Relaxed surfaces of VNb3Be4B4 (P-6m2)

Miller indices refer to the conventional cell with roughly a = 6.5 Å, c = 3.2 Å. A slab's termination, or an adsorbate's site, needn't be the most stable one. Unless it was free, the lattice is the bulk crystal's, which may come from another functional.

A (20-21) slab (20 B, 20 Be, 15 Nb and 5 V atoms), relaxed in r2SCAN with the first 19 atoms held:
60
Lattice="6.4912 0 0 3.2456 8.5145 0 0 0 23.9494" pbc="T T F"
B 3.246 2.365 10.221
B 6.491 2.374 10.211
B 4.88 6.618 10.226
B 8.103 6.618 10.226
Be 6.491 1.128 11.629
Be 4.906 5.4 11.612
Be 8.076 5.4 11.612
Be 3.246 1.099 11.662
Nb 1.626 2.948 11.979
Nb 4.865 2.948 11.979
Nb 3.246 7.202 11.983
V 6.491 7.204 11.98
B 1.634 0.505 12.337
B 4.857 0.505 12.337
B 3.246 4.767 12.332
B 6.491 4.775 12.322
Be 6.491 3.529 13.74
Be 4.906 7.801 13.723
Be 8.076 7.801 13.723
Be 1.568 0.669 7.332
Be 4.923 0.669 7.332
Be 3.246 4.866 7.318
Be 6.491 4.805 7.354
Nb 3.246 2.376 7.876
Nb 4.879 6.61 7.876
Nb 8.103 6.61 7.876
V 6.491 2.368 8.001
B 1.612 4.176 8.032
B 4.879 4.176 8.032
B 6.491 8.454 7.996
B 3.246 8.475 8.06
Be 1.596 3.015 9.514
Be 4.895 3.015 9.514
Be 3.246 7.246 9.517
Be 6.491 7.225 9.546
Nb 1.626 0.555 9.855
Nb 4.865 0.555 9.855
Nb 3.246 4.812 9.86
V 6.491 4.812 9.866
Be 3.246 3.501 13.74
V 3.246 1.092 14.088
Nb 6.491 1.089 14.094
Nb 4.867 5.354 14.09
Nb 8.116 5.354 14.09
B 1.64 2.911 14.478
B 4.851 2.911 14.478
B 3.246 7.179 14.47
B 6.491 7.175 14.5
Be 1.663 1.717 15.98
Be 4.828 1.717 15.98
V 3.246 3.601 16.024
Be 3.246 5.917 15.995
Be 6.491 5.93 16.049
Nb 6.491 3.539 16.18
Nb 4.86 7.844 16.158
Nb 8.123 7.844 16.158
B 3.246 0.872 16.356
B 6.491 0.938 16.436
B 4.833 5.055 16.412
B 8.149 5.055 16.412

A (0001) slab (16 B, 16 Be, 12 Nb and 4 V atoms), relaxed in r2SCAN with the first 24 atoms held:
48
Lattice="6.4912 0 0 -3.2456 5.6216 0 0 0 25.9712" pbc="T T F"
V 0 0 10.587
Nb -1.62 2.813 10.587
Nb 1.62 2.813 10.587
Nb 0 5.618 10.587
B 1.611 0.93 12.186
B 4.88 0.93 12.186
Be 0 1.83 12.186
Be 3.246 1.874 12.186
B 0 3.748 12.186
B 3.246 3.761 12.186
Be -1.661 4.707 12.186
Be 1.661 4.707 12.186
V 0 0 13.785
Nb -1.62 2.813 13.785
Nb 1.62 2.813 13.785
Nb 0 5.618 13.785
B 1.611 0.93 15.384
B 4.88 0.93 15.384
Be 0 1.83 15.384
Be 3.246 1.874 15.384
B 0 3.748 15.384
B 3.246 3.761 15.384
Be -1.661 4.707 15.384
Be 1.661 4.707 15.384
Nb -1.606 2.82 7.442
Nb 1.606 2.82 7.442
Nb 0 5.602 7.442
V 0 0 7.605
B 1.612 0.931 8.918
B 4.879 0.931 8.918
B 0 3.748 8.941
B 3.246 3.76 8.918
Be 0 1.846 8.994
Be 3.246 1.874 8.962
Be -1.647 4.699 8.994
Be 1.647 4.699 8.994
V 0 0 17.064
Nb -1.609 2.819 17.057
Nb 1.609 2.819 17.057
Nb 0 5.606 17.057
B 1.593 0.92 18.232
B 4.898 0.92 18.232
B 3.246 3.782 18.232
B 0 3.748 18.33
Be 0 1.827 18.675
Be 3.246 1.874 18.682
Be -1.663 4.708 18.675
Be 1.663 4.708 18.675

A (11-21) slab (20 B, 20 Be, 15 Nb and 5 V atoms), relaxed in r2SCAN with the first 24 atoms held:
60
Lattice="7.236 0 0 -1.4986 7.0791 0 0 0 25.0587" pbc="T T F"
B 5.031 0.255 10.833
Be 3.541 1.463 10.833
Nb 5.737 2.612 10.835
B 0.674 3.787 10.833
Be -0.792 4.975 10.833
Nb 1.373 6.155 10.831
Be 0.698 2.314 11.946
B 2.119 1.137 11.964
V 2.826 3.487 11.972
B 4.978 4.664 11.98
Be 3.532 5.812 11.999
Nb 5.692 7.028 11.972
Nb 4.284 0.819 13.109
B 6.444 1.999 13.111
Be 4.954 3.206 13.111
Nb -0.086 4.356 13.113
B 2.087 5.53 13.111
Be 0.621 6.718 13.111
Nb 1.367 1.693 14.25
B 3.532 2.881 14.242
Be 2.111 4.057 14.223
V 4.239 5.23 14.25
Be 6.444 0.476 14.277
B -0.845 6.408 14.258
Be 0.663 2.282 7.404
Be 3.605 5.913 7.382
Nb 2.808 3.446 7.514
B 5.148 4.928 7.521
B 2.188 1.309 7.562
V 5.697 6.972 7.673
Be 5.059 3.233 8.388
Be 0.666 6.769 8.437
B 6.49 1.983 8.543
B 2.129 5.527 8.53
Nb 4.321 0.862 8.584
Nb -0.032 4.39 8.581
Be 6.522 0.568 9.725
V 1.402 1.739 9.731
B 3.597 2.92 9.658
Be 2.131 4.052 9.74
Nb 4.272 5.278 9.723
B -0.762 6.486 9.684
B 5.006 0.164 15.418
Be 3.555 1.378 15.373
Nb 5.699 2.57 15.365
B 0.62 3.727 15.419
Be -0.858 4.941 15.38
Nb 1.326 6.108 15.369
V 5.636 6.976 16.417
B 2.128 1.08 16.524
Nb 2.794 3.443 16.513
B 4.995 4.627 16.561
Be 3.534 5.778 16.649
Be 0.629 2.187 16.672
Nb 4.303 0.783 17.581
B 6.281 1.797 17.56
Nb -0.054 4.352 17.581
B 1.893 5.466 17.586
Be 4.959 3.114 17.716
Be 0.475 6.714 17.68

A (10-11) slab (16 B, 16 Be, 12 Nb and 4 V atoms), relaxed in r2SCAN with the first 20 atoms held:
48
Lattice="6.4912 0 0 3.2456 6.4673 0 0 0 25.4341" pbc="T T F"
Be 3.246 4 10.633
Be 6.491 3.962 10.654
B 1.611 3.18 11.099
B 4.88 3.18 11.099
Nb 4.871 5.606 11.558
Nb 8.111 5.606 11.558
Be 1.585 1.576 12.011
Be 4.906 1.576 12.011
B 3.246 0.742 12.485
B 6.491 0.754 12.479
V 6.491 3.162 12.949
Nb 3.246 3.159 12.95
Be 6.491 5.543 13.434
Be 3.246 5.581 13.412
B 4.88 4.761 13.878
B 8.103 4.761 13.878
Nb 1.626 0.72 14.338
Nb 4.865 0.72 14.338
Be 1.585 3.157 14.791
Be 4.906 3.157 14.791
Nb 6.491 6.318 7.533
Be 3.246 2.418 7.706
V 3.246 6.381 7.691
Be 6.491 2.379 7.754
B 1.618 1.543 8.185
B 4.873 1.543 8.185
Nb 4.869 4.036 8.806
Nb 8.113 4.036 8.806
Be 1.601 0.016 9.27
Be 4.89 0.016 9.27
B 3.246 5.636 9.698
B 6.491 5.617 9.69
Nb 3.246 1.605 10.141
V 6.491 1.603 10.18
B 6.491 2.301 15.245
B 3.246 2.306 15.253
Nb 3.246 4.769 15.74
V 6.491 4.782 15.728
Be 3.246 0.641 16.308
Be 6.491 0.671 16.319
B 4.881 6.281 16.496
B 8.102 6.281 16.496
Nb 1.635 2.344 17.107
Nb 4.856 2.344 17.107
Be 4.903 4.742 17.623
Be 8.079 4.742 17.623
B 6.491 3.687 17.672
B 3.246 3.684 17.79

A (30-31) slab (28 B, 28 Be, 21 Nb and 7 V atoms), relaxed in r2SCAN with the first 36 atoms held:
84
Lattice="6.4912 0 0 3.2456 11.1183 0 0 0 25.3055" pbc="T T F"
Be 6.491 2.243 10.635
Nb 1.626 4.097 10.633
Nb 4.865 4.097 10.633
B 3.246 5.949 10.635
B 6.491 5.956 10.623
Be 3.246 2.221 10.673
B 1.634 1.766 11.449
B 4.857 1.766 11.449
Be 4.906 9.193 11.424
Be 8.076 9.193 11.424
Nb 3.246 11.033 11.446
V 6.491 11.035 11.443
Nb 4.865 6.856 12.25
Nb 8.117 6.856 12.25
B 6.491 8.714 12.24
Be 3.246 4.98 12.289
Be 6.491 5.002 12.251
B 3.246 8.708 12.251
Be 1.661 0.833 13.041
Be 4.83 0.833 13.041
V 3.246 2.675 13.06
Nb 6.491 2.673 13.063
B 1.634 4.525 13.065
B 4.857 4.525 13.065
B 6.491 0.348 13.868
B 3.246 0.355 13.857
Be 3.246 7.738 13.906
Be 6.491 7.76 13.868
Nb 4.865 9.614 13.867
Nb 8.117 9.614 13.867
Be 1.661 3.592 14.658
Be 4.83 3.592 14.658
V 3.246 5.434 14.676
Nb 6.491 5.432 14.679
B 4.857 7.283 14.682
B 8.125 7.283 14.682
Be 3.246 7.918 7.352
Be 6.491 7.87 7.407
B 6.491 0.293 7.516
Nb 4.878 9.795 7.496
Nb 8.104 9.795 7.496
B 3.246 0.278 7.556
Be 1.569 3.798 8.126
Be 4.923 3.798 8.126
B 4.877 7.365 8.148
B 8.106 7.365 8.148
Nb 3.246 5.545 8.32
V 6.491 5.551 8.446
B 3.246 3.221 8.92
Nb 1.628 1.305 8.992
Nb 4.863 1.305 8.992
B 6.491 3.269 8.995
Be 3.246 10.581 9.102
Be 6.491 10.548 9.163
Be 4.896 6.457 9.81
Be 8.086 6.457 9.81
Nb 3.246 8.284 9.83
V 6.491 8.283 9.842
B 4.872 10.117 9.846
B 8.111 10.117 9.846
Nb 1.623 1.255 15.486
Nb 4.868 1.255 15.486
B 6.491 3.112 15.515
Be 3.246 10.509 15.467
Be 6.491 10.527 15.48
B 3.246 3.115 15.553
V 3.246 8.269 16.106
Nb 6.491 8.24 16.238
B 4.846 10.022 16.31
B 8.137 10.022 16.31
Be 4.82 6.491 16.54
Be 8.163 6.491 16.54
Nb 1.611 4.094 17.025
Nb 4.88 4.094 17.025
B 3.246 5.632 16.957
B 6.491 5.746 17.038
Be 3.246 2.168 17.322
Be 6.491 2.164 17.26
V 3.246 11.007 17.679
B 1.591 1.368 17.83
B 4.901 1.368 17.83
Nb 6.491 10.929 17.846
Be 4.636 8.916 17.888
Be 8.346 8.916 17.888
